Relaxed structures: Pm-3m ThTe(110) on Fm-3m K2S(110)

2 cells of ThTe(110) on 1 of K2S(110), with [1-10] along [1-10]; the film is strained by −4.4% and −4.4% in the plane and +3.8% along its normal. The learned potential PET-MAD placed the film on the substrate, for up to three pairs of terminations. DFT then relaxed up to 6 Å on each side of the interface, with the rest of the substrate held and the rest of the film rigid, and the same atoms of each slab alone.

The interface (14 K, 7 S, 10 Te and 10 Th atoms), relaxed in r2SCAN+rVV10:
41
Lattice="5.2082 0 0 0 7.3655 0 0 0 43.2" pbc="T T F"
K 2.602 1.71 6.737
K 2.602 5.657 6.735
S 5.204 7.364 6.904
S 2.598 3.683 9.252
K 5.205 1.86 9.364
K 5.205 5.505 9.368
S 0 0 11.916
K 2.604 1.841 11.916
K 2.604 5.524 11.916
K 0 1.841 14.52
S 2.604 3.683 14.52
K 0 5.524 14.52
S 0 0 17.124
K 2.604 1.841 17.124
K 2.604 5.524 17.124
S 2.604 3.686 19.632
K 5.207 1.871 19.735
K 0.001 5.501 19.74
K 2.601 1.787 22.172
K 2.602 5.591 22.17
S 5.206 0.006 22.501
Te 2.602 3.691 25.022
Th 5.207 1.816 25.094
Th 5.207 5.565 25.094
Te 2.602 0.008 25.224
Te 5.206 3.691 27.834
Te 5.206 0.009 27.897
Th 2.602 1.855 27.858
Th 2.602 5.527 27.858
Te 2.602 0.01 30.67
Th 5.206 1.851 30.67
Te 2.602 3.693 30.67
Th 5.206 5.534 30.67
Te 5.204 0.018 33.431
Te 5.204 3.7 33.431
Th 2.6 1.86 33.51
Th 2.6 5.543 33.51
Th 5.202 1.863 36.063
Th 5.202 5.545 36.063
Te 2.6 0.023 36.465
Te 2.6 3.705 36.465

The strained slab of Pm-3m ThTe(110) alone (10 Te and 10 Th atoms), relaxed in r2SCAN+rVV10:
20
Lattice="5.2082 0 0 0 7.3655 0 0 0 25.6" pbc="T T F"
Te 2.608 0.002 7.059
Te 2.608 3.685 7.06
Th 0.004 1.843 7.387
Th 0.004 5.526 7.387
Te 0.003 0.002 10.009
Th 2.608 1.843 9.967
Te 0.003 3.684 10.008
Th 2.608 5.527 9.967
Te 2.608 0.001 12.802
Th 0.004 1.842 12.802
Te 2.608 3.684 12.802
Th 0.004 5.525 12.802
Te 0.002 0.009 15.564
Th 2.606 1.851 15.642
Te 0.002 3.691 15.564
Th 2.606 5.534 15.642
Th 0 1.853 18.195
Th 0 5.536 18.195
Te 2.606 0.014 18.597
Te 2.606 3.696 18.597
